Relaxed crystal structures

Hg2(CN2)Cl2 (P21/c), relaxed in r2SCAN:
{"group": "P2_1/c", "cell": {"a": 8.134, "b": 9.073, "c": 8.064, "beta": 106.47}, "sites": [["Hg", "2a", 0, 0, 0], ["Hg", "2c", 0, 0, 0.5], ["Hg", "4e", 0.3856, 0.182, 0.266], ["C", "4e", 0.3672, 0.5875, 0.5813], ["N", "4e", 0.2663, 0.0097, 0.1031], ["N", "4e", 0.4698, 0.6724, 0.5543], ["Cl", "4e", 0.0146, 0.2486, 0.2463], ["Cl", "4e", 0.3023, 0.0175, 0.5692]]}

Hf(CN2)2 (I4/mmm), relaxed in r2SCAN:
{"group": "I4/mmm", "cell": {"a": 3.932, "c": 9.896}, "sites": [["Hf", "2a", 0, 0, 0], ["C", "4d", 0, 0.5, 0.25], ["N", "8g", 0, 0.5, 0.1267]]}

ZnHf(CN2)3 (P-6c2), relaxed in r2SCAN:
{"group": "P-6c2", "cell": {"a": 5.823, "c": 9.78}, "sites": [["Hf", "2c", "1/3", "2/3", 0], ["Zn", "2e", "2/3", "1/3", 0], ["C", "6k", 0.3859, -0.0013, 0.25], ["N", "12l", 0.3884, -0.0023, 0.1251]]}

ScGa(CN2)3 (P-6c2), relaxed in r2SCAN:
{"group": "P-6c2", "cell": {"a": 5.727, "c": 9.56}, "sites": [["Ga", "2c", "1/3", "2/3", 0], ["Sc", "2e", "2/3", "1/3", 0], ["C", "6k", 0.3698, -0.0177, 0.25], ["N", "12l", 0.3732, -0.0157, 0.1223]]}

MgZr(CN2)3 (P6322), relaxed in r2SCAN:
{"group": "P6_322", "cell": {"a": 5.931, "c": 9.892}, "sites": [["Zr", "2c", "1/3", "2/3", 0.25], ["Mg", "2d", "1/3", "2/3", 0.75], ["C", "6g", 0.3996, 0, 0], ["N", "12i", 0.4012, -0.0024, 0.1234]]}

CdHf(CN2)3 (P-6c2), relaxed in r2SCAN:
{"group": "P-6c2", "cell": {"a": 6.147, "c": 9.966}, "sites": [["Hf", "2c", "1/3", "2/3", 0], ["Cd", "2e", "2/3", "1/3", 0], ["C", "6k", 0.387, -0.0212, 0.25], ["N", "12l", 0.3883, -0.0228, 0.1274]]}

Sc2(CN2)3 (P6322), relaxed in r2SCAN:
{"group": "P6_322", "cell": {"a": 5.949, "c": 9.651}, "sites": [["Sc", "2b", 0, 0, 0.25], ["Sc", "2c", "1/3", "2/3", 0.25], ["C", "6g", 0.3055, 0, 0], ["N", "12i", 0.2674, -0.0673, 0.1212]]}

Sc2(CN2)3 (R32), relaxed in r2SCAN:
{"group": "R32", "cell": {"a": 5.936, "c": 14.692}, "sites": [["Sc", "6c", 0, 0, 0.3285], ["C", "9e", 0.2911, 0, 0.5], ["N", "18f", 0.4224, -0.0028, 0.0897]]}
